Relaxed point defects in MgSi3LiAlAs6 (P21)

Each is one defect in a periodic cell, named by the atoms that it adds and removes. Nearby atoms may have rearranged, and its site needn't be the most stable one. Unless it was free, the lattice is the bulk crystal's, which may come from another functional.

As in place of one Li atom (Al8As49Li7Mg8Si24, charge +3, atomic moments summing to 0.6 μB), relaxed in r2SCAN:
96
Lattice="-11.4742 0 0.0005 -5.7371 10.8268 0.0003 -0.0082 0 -17.1908" pbc="T T T"
As -8.372 4.038 -17.186
As -2.666 4.058 -17.184
As -14.607 9.459 -17.157
As -11.508 1.357 -16.98
As -5.721 1.334 -16.924
Mg -10.024 5.409 -15.8
Mg -4.301 5.412 -15.77
Mg -7.228 8.034 -15.828
Si -10.07 0.055 -15.717
Si -12.88 2.737 -15.713
Si -7.178 2.684 -15.679
Mg -12.889 8.109 -15.734
Si -10.084 10.699 -15.725
As -8.61 1.312 -14.369
As -2.965 1.387 -14.442
As -5.553 9.396 -14.275
As -5.85 4.028 -14.218
As -11.595 4.058 -14.219
As -11.296 9.465 -14.188
As -14.387 6.748 -14.077
As -8.611 6.709 -14.081
Al -9.989 2.704 -12.879
Li -12.921 10.762 -12.893
As -7.163 10.781 -12.856
Al -4.35 2.683 -12.75
Si -12.947 5.402 -12.796
Si -7.199 5.364 -12.79
Si -10.064 8.043 -12.83
Si -4.305 8.051 -12.696
As -11.492 6.706 -11.46
As -8.508 4.011 -11.383
As -2.773 4.022 -11.4
As -5.761 6.673 -11.444
As -14.403 9.462 -11.409
As -11.416 1.322 -11.279
As -5.787 1.252 -11.343
As -8.706 9.372 -11.305
Si -4.32 0.023 -9.979
Si -7.175 2.636 -9.979
Si -1.493 2.674 -9.953
Li -10.045 5.35 -10.018
Li -4.302 5.333 -9.985
Al -12.918 8.077 -9.964
Si -15.755 10.69 -9.96
Al -7.107 8.015 -9.881
As -8.65 1.285 -8.695
As -2.865 1.274 -8.645
As -11.569 4.041 -8.622
As -5.846 4.029 -8.609
As -11.333 9.428 -8.617
As -14.36 6.684 -8.521
As -8.631 6.654 -8.503
As -5.643 9.444 -8.524
Al -10.06 2.675 -7.18
Al -4.319 2.688 -7.175
Si -7.188 5.335 -7.17
Si -12.927 5.366 -7.193
Si -10.035 8.043 -7.175
Si -4.298 8.027 -7.157
Li -12.92 10.744 -7.218
Li -7.183 10.767 -7.141
As -5.727 6.648 -5.852
As -11.463 6.667 -5.866
As -8.55 4.029 -5.772
As -2.802 4.057 -5.786
As -14.435 9.413 -5.793
As -8.707 9.409 -5.786
As -11.463 1.286 -5.714
As -5.74 1.27 -5.743
Si -7.162 2.653 -4.42
Si -1.431 2.68 -4.425
Al -12.914 8.045 -4.378
Al -7.178 8.035 -4.377
Si -15.751 10.783 -4.4
Si -10.033 10.783 -4.41
Li -10.047 5.358 -4.318
Li -4.294 5.362 -4.3
As -2.871 1.324 -3.156
As -8.583 1.296 -3.122
As -5.904 4.033 -3.009
As -11.659 4.056 -2.999
As -11.368 9.432 -2.978
As -5.625 9.434 -2.985
As -14.33 6.73 -2.812
As -8.589 6.699 -2.83
Si -10.027 8.074 -1.557
Mg -1.45 0.022 -1.491
Mg -10.032 2.723 -1.515
Mg -4.311 2.695 -1.497
Si -12.876 5.381 -1.522
Si -7.132 5.351 -1.538
Si -15.767 8.102 -1.533
Mg -12.918 10.816 -1.415
As -5.704 6.722 -0.272
As -11.457 6.751 -0.253
As -8.813 9.46 -0.067

As in place of one Li atom (Al8As49Li7Mg8Si24, charge +1, atomic moments summing to 0.5 μB), relaxed in r2SCAN:
96
Lattice="-11.4742 0 0.0005 -5.7371 10.8268 0.0003 -0.0082 0 -17.1908" pbc="T T T"
As -8.413 4.061 -17.171
As -2.673 4.057 -17.186
As -5.829 1.328 -17.001
As -11.527 1.319 -16.937
Mg -10.068 5.4 -15.754
Mg -4.31 5.417 -15.761
Mg -7.252 8.066 -15.772
Si -10.186 10.751 -15.751
Si -7.204 2.688 -15.684
Si -1.484 2.686 -15.684
Mg -12.916 8.084 -15.729
Si -15.781 10.82 -15.718
As -3.071 1.363 -14.493
As -8.616 1.303 -14.37
As -5.47 9.327 -14.296
As -11.611 3.989 -14.206
As -5.863 4.03 -14.218
As -11.34 9.455 -14.206
As -8.654 6.718 -14.061
As -14.371 6.707 -14.045
As -1.075 0.231 -13.086
Li -12.919 10.771 -12.875
Al -4.352 2.644 -12.794
Al -10.003 2.658 -12.836
Si -12.929 5.357 -12.782
Si -7.205 5.382 -12.794
Si -10.062 8.103 -12.783
Si -4.28 8.043 -12.689
As -11.485 6.698 -11.466
As -8.494 4.005 -11.39
As -2.758 3.958 -11.402
As -5.77 6.69 -11.441
As -14.384 9.459 -11.376
As -8.659 9.503 -11.435
As -5.776 1.252 -11.329
As -11.292 1.342 -11.15
Si -7.155 2.636 -9.973
Li -10.034 5.346 -10.02
Li -4.285 5.326 -10.025
Al -12.897 8.063 -9.962
Al -7.172 8.105 -9.975
Si -10.044 10.79 -10.004
Si -1.452 2.634 -9.94
Si -15.681 10.718 -9.879
As -2.876 1.254 -8.651
As -8.529 1.266 -8.596
As -11.57 4.043 -8.611
As -5.829 4.051 -8.613
As -11.361 9.443 -8.587
As -14.355 6.67 -8.52
As -8.615 6.693 -8.533
As -5.632 9.429 -8.542
Al -10.033 2.671 -7.197
Al -4.31 2.682 -7.197
Si -12.917 5.363 -7.182
Si -7.184 5.368 -7.195
Si -10.043 8.045 -7.195
Si -4.31 8.017 -7.172
Li -7.181 10.748 -7.166
Li -12.871 10.719 -7.125
As -11.459 6.671 -5.859
As -2.801 4.049 -5.784
As -8.545 4.062 -5.789
As -5.731 6.652 -5.845
As -14.454 9.402 -5.791
As -8.713 9.412 -5.791
As -11.475 1.286 -5.741
As -5.723 1.296 -5.716
Si -7.174 2.683 -4.424
Si -1.429 2.671 -4.423
Al -12.925 8.038 -4.381
Al -7.191 8.04 -4.378
Si -15.775 10.785 -4.415
Si -10.023 10.787 -4.397
Li -4.309 5.344 -4.304
Li -10.05 5.354 -4.309
As -8.624 1.329 -3.152
As -2.857 1.316 -3.13
As -11.653 4.04 -2.992
As -5.923 4.043 -2.987
As -11.373 9.427 -2.989
As -5.635 9.431 -2.984
As -14.339 6.713 -2.822
As -8.602 6.709 -2.823
Mg -10.067 2.697 -1.463
Mg -4.326 2.692 -1.477
Si -12.889 5.362 -1.525
Si -7.156 5.363 -1.518
Si -10.041 8.081 -1.538
Si -4.296 8.091 -1.534
Mg -12.961 10.819 -1.494
Mg -7.193 10.818 -1.451
As -11.471 6.733 -0.257
As -5.733 6.746 -0.256
As -14.559 9.452 -0.027
As -8.86 9.47 -0.039

As in place of one Li atom (Al8As49Li7Mg8Si24, charge -1, atomic moments summing to 0.5 μB), loosely relaxed in r2SCAN:
96
Lattice="-11.4742 0 0.0005 -5.7371 10.8268 0.0003 -0.0082 0 -17.1908" pbc="T T T"
As -2.641 4.087 -17.165
As -11.506 1.321 -16.967
As -5.775 1.327 -16.96
Mg -10.042 5.387 -15.765
Mg -4.299 5.45 -15.769
Mg -12.913 8.083 -15.765
Si -7.202 2.681 -15.689
Si -1.453 2.675 -15.683
Mg -7.183 8.111 -15.731
Si -15.833 10.779 -15.687
Si -10.086 10.761 -15.71
As -8.639 1.311 -14.39
As -2.888 1.277 -14.408
As -5.835 4.009 -14.257
As -11.302 9.41 -14.253
As -11.593 4.012 -14.216
As -5.579 9.452 -14.213
As -14.334 6.703 -14.073
As -8.625 6.699 -14.089
Li -12.9 10.738 -12.964
Li -7.207 10.73 -12.859
Al -10.038 2.64 -12.802
Al -4.277 2.621 -12.848
Si -12.901 5.374 -12.759
Si -7.173 5.357 -12.828
Si -10.094 8.015 -12.787
Si -4.294 8.077 -12.81
As -5.734 6.687 -11.51
As -14.376 9.437 -11.478
As -11.484 1.235 -11.369
As -5.724 1.194 -11.432
As -8.466 4.012 -11.394
As -2.751 3.963 -11.419
As -11.38 6.571 -11.383
As -8.712 9.362 -11.424
Si -7.083 2.571 -10.06
Li -4.299 5.302 -10.053
Al -12.909 8.033 -10.052
Si -15.719 10.762 -10.064
Si -1.4 2.609 -9.99
Al -7.243 7.966 -10.004
Si -10.044 10.733 -10.049
As -8.623 5.75 -9.114
As -2.779 1.118 -8.715
As -8.614 1.31 -8.735
As -5.627 3.784 -8.653
As -11.515 4.127 -8.743
As -5.596 9.427 -8.681
As -11.621 9.647 -8.67
As -14.352 6.661 -8.572
As -8.339 7.724 -7.738
Si -7.079 5.153 -7.441
Al -10.073 2.714 -7.293
Si -12.91 5.347 -7.253
Si -4.305 8.032 -7.266
Al -4.174 2.488 -7.204
Li -7.186 10.557 -7.165
Li -7.271 0.083 -7.114
Si -10.41 8.413 -7.09
As -5.746 6.614 -5.99
As -8.512 4.056 -5.897
As -11.552 6.736 -5.864
As -11.5 1.283 -5.792
As -2.797 4.026 -5.834
As -14.475 9.416 -5.824
As -5.722 1.31 -5.651
As -8.893 9.583 -5.621
Si -7.208 2.717 -4.45
Al -7.25 8.024 -4.495
Si -15.798 10.793 -4.452
Si -12.899 2.689 -4.448
Li -10.024 5.398 -4.431
Li -4.32 5.351 -4.377
Al -12.993 8.066 -4.365
Si -4.362 0.093 -4.187
As -8.636 1.331 -3.172
As -5.673 9.41 -3.05
As -2.851 1.445 -3.026
As -11.631 4.082 -3.048
As -5.944 4.073 -3.014
As -8.624 6.725 -2.855
As -11.453 9.451 -2.903
As -14.373 6.704 -2.82
Si -4.331 8.1 -1.553
Mg -10.085 2.709 -1.498
Si -12.878 5.366 -1.546
Si -7.177 5.383 -1.543
Si -10.047 8.099 -1.537
Mg -7.182 10.815 -1.471
Mg -7.265 0.048 -1.423
Mg -4.36 2.792 -1.418
As -11.454 6.72 -0.269
As -5.754 6.748 -0.27
As -8.4 4.04 -0.015
As -14.595 9.452 -0.031
As -8.824 9.46 -0.049

As in place of one Mg atom (Al8As49Li8Mg7Si24, charge +3), relaxed in r2SCAN:
96
Lattice="-11.4742 0 0.0005 -5.7371 10.8268 0.0003 -0.0082 0 -17.1908" pbc="T T T"
As -2.652 4.037 -17.171
As -8.435 4.061 -17.18
As -11.477 1.304 -16.961
As -5.786 1.36 -16.961
Mg -4.304 5.401 -15.77
Mg -7.126 8.188 -15.793
Si -4.348 0.001 -15.683
Si -1.447 2.652 -15.732
As -10.025 5.381 -15.734
Si -15.812 10.766 -15.679
Si -7.2 2.654 -15.607
Mg -12.949 8.175 -15.642
As -8.631 1.271 -14.358
As -2.868 1.315 -14.375
As -11.562 4.019 -14.206
As -5.843 4.008 -14.224
As -11.304 9.512 -14.202
As -5.576 9.472 -14.191
As -14.402 6.729 -14.078
As -8.624 6.72 -14.13
Li -7.18 10.778 -12.882
Al -9.97 2.579 -12.75
Al -4.293 2.617 -12.812
Si -7.215 5.28 -12.802
Si -12.933 5.467 -12.8
Si -10.111 8.119 -12.772
Si -4.331 8.095 -12.77
Li -12.923 10.76 -12.846
As -2.679 3.965 -11.485
As -11.487 6.719 -11.456
As -5.869 6.737 -11.547
As -8.515 3.991 -11.36
As -14.424 9.441 -11.404
As -8.661 9.449 -11.433
As -11.505 1.236 -11.334
As -5.76 1.259 -11.349
Li -4.31 5.343 -10.128
Si -7.144 2.618 -9.968
Si -1.399 2.633 -9.979
Li -10.043 5.359 -9.999
Si -15.776 10.754 -9.996
Si -10.044 10.769 -10.029
Al -12.933 8.097 -9.946
Al -7.212 8.088 -9.947
As -8.598 1.252 -8.674
As -2.86 1.261 -8.702
As -11.571 4.042 -8.608
As -5.813 4.041 -8.626
As -5.648 9.433 -8.568
As -11.369 9.457 -8.582
As -14.374 6.653 -8.543
As -8.613 6.673 -8.501
Al -10.029 2.668 -7.219
Al -4.29 2.663 -7.218
Si -12.938 5.351 -7.195
Si -7.159 5.354 -7.188
Si -10.052 8.045 -7.198
Si -4.308 8.02 -7.194
Li -12.904 10.76 -7.166
Li -7.185 10.761 -7.182
As -11.47 6.662 -5.88
As -2.82 4.047 -5.776
As -8.535 4.051 -5.799
As -5.702 6.635 -5.829
As -14.435 9.391 -5.804
As -8.718 9.418 -5.799
As -11.454 1.278 -5.745
As -5.722 1.292 -5.709
Si -1.425 2.661 -4.454
Si -7.191 2.672 -4.436
Al -12.895 8.04 -4.403
Al -7.167 8.061 -4.415
Si -15.755 10.768 -4.425
Si -10.014 10.784 -4.388
Li -10.035 5.372 -4.347
Li -4.295 5.317 -4.186
As -8.592 1.296 -3.147
As -2.844 1.324 -3.135
As -11.619 4.037 -3.034
As -11.374 9.418 -2.956
As -5.607 9.414 -2.989
As -6.026 3.992 -2.858
As -8.616 6.746 -2.842
As -14.221 6.741 -2.734
Mg -7.186 0.01 -1.455
Mg -10.101 2.638 -1.532
Mg -4.293 2.676 -1.47
Si -12.841 5.265 -1.508
Si -7.163 5.494 -1.517
Si -15.736 8.105 -1.521
Si -9.972 8.125 -1.51
Mg -7.165 10.823 -1.48
As -11.467 6.739 -0.177
As -5.699 6.768 -0.238
As -14.547 9.475 -0.021
As -8.829 9.521 -0.015

As in place of one Mg atom (Al8As49Li8Mg7Si24, charge +2, atomic moments summing to 0.5 μB), relaxed in r2SCAN:
96
Lattice="-11.4742 0 0.0005 -5.7371 10.8268 0.0003 -0.0082 0 -17.1908" pbc="T T T"
As -2.636 4.049 -17.174
As -8.412 4.054 -17.185
As -11.482 1.311 -16.953
As -5.785 1.357 -16.952
Mg -4.296 5.402 -15.767
Mg -7.132 8.178 -15.789
Si -1.449 2.658 -15.708
As -10.035 5.383 -15.726
Mg -12.933 8.146 -15.671
Si -15.813 10.766 -15.679
Si -10.089 10.813 -15.684
Si -7.2 2.666 -15.614
As -8.629 1.275 -14.36
As -2.882 1.312 -14.377
As -5.841 4.013 -14.217
As -11.311 9.492 -14.204
As -5.572 9.466 -14.191
As -11.596 3.964 -14.15
As -14.386 6.722 -14.069
As -8.596 6.736 -14.106
Li -12.922 10.759 -12.852
Li -7.181 10.777 -12.883
Al -9.985 2.574 -12.752
Al -4.292 2.622 -12.804
Si -7.202 5.306 -12.79
Si -12.947 5.42 -12.78
Si -10.1 8.103 -12.777
Si -4.325 8.088 -12.768
As -11.492 6.705 -11.461
As -5.822 6.719 -11.51
As -8.513 3.991 -11.368
As -2.73 3.979 -11.426
As -14.422 9.444 -11.401
As -8.668 9.444 -11.431
As -11.503 1.232 -11.326
As -5.761 1.255 -11.345
Li -4.318 5.346 -10.075
Si -7.148 2.623 -9.974
Si -1.412 2.627 -9.98
Li -10.044 5.353 -10.004
Al -12.926 8.091 -9.958
Al -7.201 8.084 -9.959
Si -15.777 10.753 -9.991
Si -10.041 10.767 -10.026
As -8.597 1.255 -8.675
As -2.863 1.255 -8.692
As -11.574 4.037 -8.609
As -5.824 4.039 -8.619
As -5.646 9.432 -8.568
As -11.371 9.455 -8.583
As -14.367 6.664 -8.535
As -8.616 6.674 -8.509
Al -10.028 2.669 -7.218
Al -4.292 2.665 -7.22
Si -12.93 5.357 -7.196
Si -7.17 5.356 -7.188
Si -10.052 8.046 -7.201
Si -4.31 8.026 -7.194
Li -12.906 10.759 -7.169
Li -7.181 10.758 -7.18
As -11.466 6.665 -5.874
As -8.537 4.05 -5.793
As -2.81 4.045 -5.786
As -5.71 6.645 -5.841
As -14.441 9.4 -5.803
As -8.714 9.416 -5.801
As -11.455 1.281 -5.745
As -5.723 1.297 -5.722
Si -7.179 2.674 -4.43
Si -1.424 2.665 -4.447
Al -12.903 8.044 -4.4
Al -7.168 8.057 -4.407
Si -15.755 10.778 -4.418
Si -10.014 10.795 -4.403
Li -10.034 5.372 -4.338
Li -4.302 5.325 -4.241
As -8.59 1.304 -3.14
As -2.848 1.326 -3.136
As -11.626 4.042 -3.028
As -11.369 9.436 -2.979
As -5.611 9.422 -2.989
As -5.977 4.011 -2.91
As -14.269 6.729 -2.783
As -8.602 6.739 -2.838
Mg -7.182 0.007 -1.45
Mg -1.43 0.005 -1.472
Mg -10.093 2.658 -1.512
Mg -4.296 2.687 -1.463
Si -12.852 5.309 -1.526
Si -7.147 5.456 -1.522
Si -15.739 8.099 -1.527
Si -9.982 8.133 -1.537
As -11.471 6.781 -0.244
As -5.7 6.76 -0.243
As -14.55 9.469 -0.021
As -8.83 9.514 -0.025

Li in place of one As atom (Al8As47Li9Mg8Si24, charge +2), loosely relaxed in r2SCAN:
96
Lattice="-11.4742 0 0.0005 -5.7371 10.8268 0.0003 -0.0082 0 -17.1908" pbc="T T T"
As -11.75 1.107 -17.014
As -5.708 1.417 -16.977
Li -9.759 8.435 -16.177
Mg -10.051 5.328 -15.838
Mg -4.293 5.424 -15.826
Mg -12.956 8.089 -15.828
Si -7.225 2.745 -15.714
Si -1.449 2.707 -15.715
Si -15.857 10.792 -15.745
Si -4.47 0.333 -15.38
Mg -6.723 7.823 -15.405
As -8.663 1.337 -14.473
As -5.88 4.086 -14.261
As -11.249 9.442 -14.299
As -2.848 1.465 -14.247
As -11.569 4.01 -14.247
As -14.371 6.748 -14.106
As -8.711 6.757 -14.131
As -5.495 9.565 -14.109
Li -12.959 10.811 -12.953
Al -10.027 2.637 -12.826
Si -12.929 5.393 -12.848
Si -7.224 5.417 -12.825
Li -7.186 10.801 -12.845
Al -4.361 2.775 -12.726
Si -15.728 8.119 -12.743
Si -10.036 8.126 -12.714
As -11.501 6.713 -11.5
As -5.78 6.743 -11.513
As -5.773 1.273 -11.366
As -8.512 4.024 -11.427
As -2.729 4.068 -11.382
As -14.353 9.467 -11.383
As -8.663 9.498 -11.391
As -11.478 1.273 -11.34
Si -12.879 2.658 -9.985
Si -7.168 2.653 -10.001
Li -10.047 5.359 -10.029
Li -4.328 5.403 -10.039
Al -7.172 8.102 -9.961
Si -15.752 10.791 -10.009
Si -10.05 10.807 -10.004
Al -12.896 8.077 -9.943
As -8.587 1.281 -8.679
As -2.857 1.29 -8.693
As -5.814 4.046 -8.644
As -11.561 4.052 -8.598
As -11.367 9.463 -8.578
As -5.615 9.465 -8.589
As -14.342 6.664 -8.514
As -8.612 6.683 -8.538
Al -10.025 2.678 -7.204
Al -4.284 2.69 -7.212
Si -12.917 5.346 -7.159
Si -7.166 5.36 -7.217
Si -4.293 8.049 -7.212
Si -10.03 8.058 -7.206
Li -12.919 10.755 -7.159
Li -7.156 10.788 -7.189
As -11.455 6.688 -5.87
As -5.688 6.654 -5.902
As -8.51 4.047 -5.803
As -14.466 9.413 -5.772
As -8.69 9.429 -5.824
As -11.446 1.298 -5.71
As -5.71 1.299 -5.75
As -2.791 4.019 -5.736
Al -7.143 8.03 -4.457
Si -1.401 2.639 -4.359
Si -7.151 2.666 -4.436
Li -10.065 5.322 -4.389
Al -12.893 8.068 -4.398
Si -15.774 10.788 -4.381
Si -10.01 10.806 -4.433
Li -4.287 5.38 -4.313
As -2.82 1.21 -3.072
As -8.57 1.296 -3.129
As -11.588 4.042 -2.978
As -5.881 4.023 -3.013
As -8.571 6.665 -2.959
As -11.309 9.444 -3.005
As -5.671 9.423 -2.965
As -14.287 6.73 -2.825
Si -7.17 5.342 -1.604
Si -15.751 8.108 -1.569
Si -9.776 8.225 -1.638
Mg -10.166 2.513 -1.466
Mg -4.209 2.759 -1.531
Si -12.788 5.431 -1.54
Mg -12.86 10.818 -1.46
Mg -7.597 10.303 -1.332
As -5.77 6.763 -0.325
As -11.3 6.863 -0.316
As -8.428 3.994 -0.09
As -14.58 9.491 -0.059
As -2.578 4.14 -0.01

Li in place of one As atom (Al8As47Li9Mg8Si24, charge +4), loosely relaxed in r2SCAN:
96
Lattice="-11.4742 0 0.0005 -5.7371 10.8268 0.0003 -0.0082 0 -17.1908" pbc="T T T"
As -2.637 4.071 -17.171
As -8.847 9.446 -17.135
As -14.487 9.45 -17.147
As -11.432 1.346 -16.992
As -5.738 1.342 -16.951
Mg -9.946 5.399 -15.752
Mg -4.215 5.544 -15.802
Mg -12.674 8.072 -15.808
Si -12.853 2.705 -15.74
Si -7.154 2.708 -15.725
Mg -7.105 8.148 -15.701
Si -15.779 10.808 -15.718
Si -10.098 10.802 -15.675
As -2.78 1.275 -14.45
As -8.599 1.352 -14.383
As -5.826 4.095 -14.274
As -11.567 4.052 -14.233
As -5.498 9.507 -14.156
As -14.285 6.821 -14.037
As -8.599 6.764 -14.04
Li -13.956 9.635 -13.954
As -11.331 9.619 -14.034
Al -3.902 3.016 -13.258
Al -10.121 2.595 -12.861
Li -7.151 10.791 -12.874
Si -12.867 5.428 -12.787
Si -7.113 5.459 -12.788
Si -15.756 8.116 -12.698
Si -10.059 8.081 -12.728
Li -6.919 0.535 -12.464
As -8.269 3.737 -11.596
As -2.732 4.066 -11.394
As -11.413 6.657 -11.398
As -5.69 6.701 -11.394
As -8.576 9.403 -11.421
As -11.499 1.242 -11.328
As -14.325 9.523 -11.339
Li -9.89 5.164 -10.07
Si -12.855 2.654 -10.006
Li -4.289 5.302 -9.969
Si -15.803 10.78 -9.972
Al -12.887 8.028 -9.937
Al -7.129 8.042 -9.882
Si -9.731 10.426 -9.748
Si -7.629 3.009 -9.573
As -3.069 1.433 -8.817
As -11.576 4.058 -8.596
As -8.704 1.266 -8.543
As -5.877 4.11 -8.534
As -8.631 6.649 -8.485
As -14.378 6.69 -8.492
As -11.376 9.41 -8.517
As -5.654 9.48 -8.528
Li -1.558 0.035 -7.249
Si -12.946 5.364 -7.166
Al -10.123 2.724 -7.062
Al -4.39 2.69 -7.082
Si -7.199 5.431 -7.067
Si -10.034 7.994 -7.102
Si -4.31 8.075 -7.145
Li -12.885 10.786 -7.138
As -2.814 4.038 -5.768
As -11.49 6.645 -5.813
As -5.702 6.714 -5.792
As -14.433 9.439 -5.775
As -8.692 9.431 -5.783
As -11.527 1.268 -5.691
As -5.754 1.273 -5.661
As -8.543 4.067 -5.712
Si -7.162 2.692 -4.36
Si -1.452 2.667 -4.378
Si -15.76 10.805 -4.383
Si -10.015 10.78 -4.364
Li -10.027 5.395 -4.253
Li -4.268 5.383 -4.283
Al -12.919 8.063 -4.339
Al -7.145 8.101 -4.328
As -8.604 1.331 -3.114
As -2.862 1.304 -3.092
As -11.663 4.066 -3.005
As -5.88 4.075 -2.985
As -11.346 9.429 -2.947
As -5.592 9.473 -2.926
As -14.316 6.74 -2.783
As -8.551 6.749 -2.811
Mg -4.302 2.724 -1.471
Mg -10.031 2.756 -1.508
Si -12.868 5.377 -1.516
Si -7.1 5.403 -1.515
Si -15.719 8.122 -1.493
Si -9.984 8.097 -1.518
Mg -7.181 0.018 -1.447
Mg -7.201 10.816 -1.398
As -11.357 6.672 -0.275
As -5.709 6.797 -0.241
As -8.346 4.066 -0.007

Li in place of one As atom (Al8As47Li9Mg8Si24, charge -2), loosely relaxed in r2SCAN:
96
Lattice="-11.4742 0 0.0005 -5.7371 10.8268 0.0003 -0.0082 0 -17.1908" pbc="T T T"
As -8.403 4.046 -17.174
As -2.665 4.062 -17.168
As -14.574 9.464 -17.18
As -11.51 1.309 -16.962
As -5.773 1.341 -16.937
Mg -4.309 5.432 -15.754
Mg -7.218 8.069 -15.763
Si -7.215 2.68 -15.651
Si -1.456 2.674 -15.681
Mg -10.049 5.414 -15.737
Mg -12.917 8.106 -15.69
Si -15.858 10.772 -15.667
Si -10.084 10.797 -15.673
As -8.657 1.298 -14.357
As -2.904 1.33 -14.365
As -11.619 4.029 -14.221
As -5.902 4.08 -14.223
As -11.326 9.491 -14.203
As -5.675 9.457 -14.244
As -14.422 6.755 -14.049
As -8.698 6.776 -14.034
Al -10.064 2.653 -12.802
Al -4.305 2.722 -12.819
Si -12.945 5.426 -12.786
Si -7.272 5.407 -12.78
Si -4.429 8.113 -12.782
Li -7.258 10.745 -12.782
Li -12.935 10.779 -12.829
Si -10.109 8.151 -12.705
As -14.52 9.443 -11.455
As -5.774 1.382 -11.405
As -8.585 4.052 -11.379
As -2.759 4.058 -11.397
As -5.862 6.75 -11.448
As -11.617 6.83 -11.424
As -11.505 1.292 -11.319
As -8.857 9.554 -11.238
Li -4.36 5.369 -10.051
Si -12.876 2.705 -9.98
Si -7.197 2.657 -10.023
Li -10.062 5.476 -10.013
Si -15.788 10.78 -10.007
Al -7.265 8.138 -9.909
Si -4.604 0.107 -9.785
Al -13.025 8.299 -9.848
Li -10.445 8.451 -9.539
As -8.483 1.149 -8.67
As -2.852 1.329 -8.741
As -5.835 4.022 -8.62
As -11.509 4.07 -8.602
As -5.639 9.456 -8.552
As -14.389 6.613 -8.518
As -8.638 6.73 -8.4
Li -12.136 10.163 -7.884
Al -9.965 2.614 -7.256
Al -4.255 2.65 -7.227
Si -7.16 5.345 -7.189
Si -12.892 5.368 -7.16
Si -4.296 8.014 -7.197
Li -7.238 10.776 -7.183
Si -10.158 8.154 -7.098
As -14.325 9.43 -5.921
As -5.696 1.153 -5.831
As -8.498 3.993 -5.795
As -2.774 4.027 -5.774
As -11.433 6.592 -5.757
As -5.701 6.646 -5.834
As -11.426 1.264 -5.75
As -8.651 9.371 -5.708
Si -7.108 2.582 -4.489
Si -15.68 10.745 -4.476
Si -12.862 2.657 -4.422
Al -12.902 8.027 -4.401
Si -9.971 10.774 -4.397
Li -9.998 5.262 -4.277
Li -4.274 5.335 -4.301
Al -7.139 8.021 -4.347
As -8.56 1.283 -3.161
As -2.836 1.329 -3.116
As -5.896 3.988 -3.022
As -11.351 9.428 -2.979
As -5.551 9.412 -3.009
As -11.626 3.996 -2.948
As -14.31 6.714 -2.811
As -8.578 6.696 -2.814
Mg -10.022 2.642 -1.466
Mg -4.304 2.693 -1.458
Si -7.134 5.32 -1.541
Si -12.864 5.353 -1.512
Si -15.733 8.084 -1.516
Si -10.024 8.082 -1.524
Mg -7.152 10.791 -1.483
Mg -12.911 10.805 -1.433
As -5.724 6.724 -0.279
As -11.465 6.744 -0.237
As -8.832 9.479 -0.036

Li in place of one As atom (Al8As47Li9Mg8Si24, charge -4), loosely relaxed in r2SCAN:
96
Lattice="-11.4742 0 0.0005 -5.7371 10.8268 0.0003 -0.0082 0 -17.1908" pbc="T T T"
As -2.657 4.112 -17.175
As -11.715 1.171 -17.034
As -5.667 1.169 -16.76
Si -7.281 2.591 -15.864
Mg -9.938 5.729 -15.906
Mg -4.339 5.459 -15.762
Mg -7.441 8.218 -15.789
Si -9.128 10.425 -15.751
Si -12.881 2.731 -15.669
Mg -12.847 8.222 -15.718
Si -15.897 10.767 -15.736
As -8.692 1.286 -14.436
As -10.947 9.499 -14.426
As -2.758 1.399 -14.307
As -5.91 3.957 -14.306
As -11.458 4.135 -14.319
As -5.583 9.35 -14.274
As -14.313 6.762 -14.097
As -8.551 6.706 -13.985
Li -12.778 10.721 -13.106
Al -10.017 2.668 -12.89
Al -4.298 2.66 -12.901
Si -12.87 5.39 -12.859
Li -7.111 10.738 -12.926
Si -7.129 5.323 -12.808
Si -15.753 8.105 -12.805
Si -10.02 8.082 -12.81
As -2.74 4.04 -11.454
As -11.496 6.731 -11.472
As -5.711 6.704 -11.472
As -14.361 9.494 -11.452
As -11.468 1.288 -11.371
As -5.743 1.259 -11.386
As -8.479 3.99 -11.409
As -8.66 9.472 -11.426
Si -7.158 2.622 -10.013
Si -1.426 2.659 -10.032
Li -10.039 5.348 -10.043
Li -4.255 5.369 -10.031
Al -12.915 8.111 -9.988
Al -7.163 8.102 -10.016
Si -15.736 10.811 -10.04
Si -10.021 10.792 -10.036
As -2.875 1.312 -8.691
As -5.842 4.078 -8.656
As -8.597 1.284 -8.649
As -11.588 4.059 -8.608
As -11.366 9.478 -8.59
As -5.63 9.487 -8.622
As -14.354 6.714 -8.502
As -8.623 6.712 -8.547
Al -10.052 2.694 -7.179
Al -4.308 2.737 -7.224
Si -12.923 5.389 -7.151
Si -7.188 5.4 -7.211
Si -10.045 8.078 -7.183
Si -4.342 8.081 -7.194
Li -7.209 10.757 -7.18
Li -12.934 10.74 -7.147
As -5.766 6.723 -5.854
As -5.734 1.343 -5.796
As -8.534 4.097 -5.789
As -2.821 4.062 -5.752
As -11.501 6.75 -5.833
As -14.54 9.457 -5.77
As -11.526 1.324 -5.717
As -8.751 9.444 -5.748
Si -7.16 2.685 -4.432
Si -15.872 10.809 -4.353
Si -10.146 10.818 -4.374
Si -1.489 2.65 -4.321
Li -10.091 5.383 -4.309
Li -4.36 5.367 -4.291
Al -7.228 8.059 -4.289
Al -12.947 8.2 -4.317
As -8.72 1.435 -3.171
As -2.86 1.174 -3.052
As -5.808 3.884 -2.95
As -11.691 4.087 -2.969
As -11.411 9.49 -2.986
As -14.368 6.765 -2.852
As -8.556 6.588 -2.808
As -5.763 9.52 -2.848
Si -7.092 5.279 -1.571
Mg -7.194 0.255 -1.507
Si -12.88 5.492 -1.496
Si -4.311 8.128 -1.526
Mg -10.189 2.675 -1.399
Mg -4.303 2.515 -1.311
Mg -7.882 10.31 -1.034
Si -9.05 7.678 -0.758
Li -10.766 9.591 -0.527
As -5.775 6.787 -0.255
As -11.461 6.979 -0.333
As -14.541 9.544 -0.071
As -8.467 4.105 -0.026
